Relaxed point defects in TiZr5O2 (P2221)

Each is one defect in a periodic cell, named by the atoms that it adds and removes. Nearby atoms may have rearranged, and its site needn't be the most stable one. Unless it was free, the lattice is the bulk crystal's, which may come from another functional.

One O vacancy (O15Ti8Zr40), relaxed in r2SCAN:
63
Lattice="5.637 -9.5372 0 0 19.0744 0 -11.274 9.5372 10.2579" pbc="T T T"
Zr 4.74 -4.765 0.003
Zr 4.696 -1.529 0.031
Ti 2.04 -0.001 0.001
Zr 1.862 3.095 0.011
Zr 1.875 6.391 0.005
Ti 2.004 9.548 0.015
Zr 1.869 12.63 0.007
Zr 4.712 8.009 0.051
O 2.818 -1.502 1.282
O -0.003 3.122 1.283
O 0.003 12.659 1.282
Zr 0.941 -1.529 2.534
Zr 0.925 8.009 2.514
Ti -2.004 19.085 2.55
Zr 0.952 1.546 2.599
Zr -1.869 3.093 2.558
Zr 0.903 4.763 2.57
Zr -1.861 6.441 2.569
Ti -2.04 9.536 2.564
Zr 0.951 11.061 2.587
Zr -1.862 12.632 2.554
Zr 0.897 14.309 2.561
Zr -1.875 15.928 2.56
O 0.001 -3.11 3.848
O -2.826 1.496 3.849
O 0.009 6.401 3.849
O -2.814 11.044 3.847
Zr -0.945 1.532 5.095
Zr -3.776 3.108 5.128
Zr -0.905 4.763 5.127
Zr -3.762 6.438 5.11
Zr -0.937 8.001 5.15
Ti -3.588 9.54 5.127
Zr -0.945 11.083 5.1
Zr -3.767 12.638 5.143
Zr -0.906 14.316 5.13
Zr -3.777 15.977 5.138
Zr -0.955 -1.545 5.176
Ti -3.592 19.087 5.156
O -2.812 8.032 6.401
O -5.637 12.655 6.411
O -2.825 17.569 6.421
O -5.637 22.21 6.411
Zr -4.682 7.992 7.647
Zr -4.692 1.546 7.722
Zr -4.731 4.779 7.693
Zr -7.512 6.438 7.713
Ti -7.686 9.54 7.696
Zr -4.692 11.069 7.727
Zr -7.507 12.638 7.68
Zr -4.732 14.3 7.696
Zr -7.497 15.977 7.685
Zr -4.699 17.538 7.673
Ti -7.682 19.087 7.667
Zr -7.498 22.183 7.695
O -5.638 6.427 8.975
O -8.46 11.044 8.975
O -5.646 15.938 8.973
O -8.448 20.57 8.973
Zr -6.589 11.083 10.224
Zr -6.588 20.599 10.235
Zr -9.413 6.441 10.253
Zr -6.54 14.3 10.252
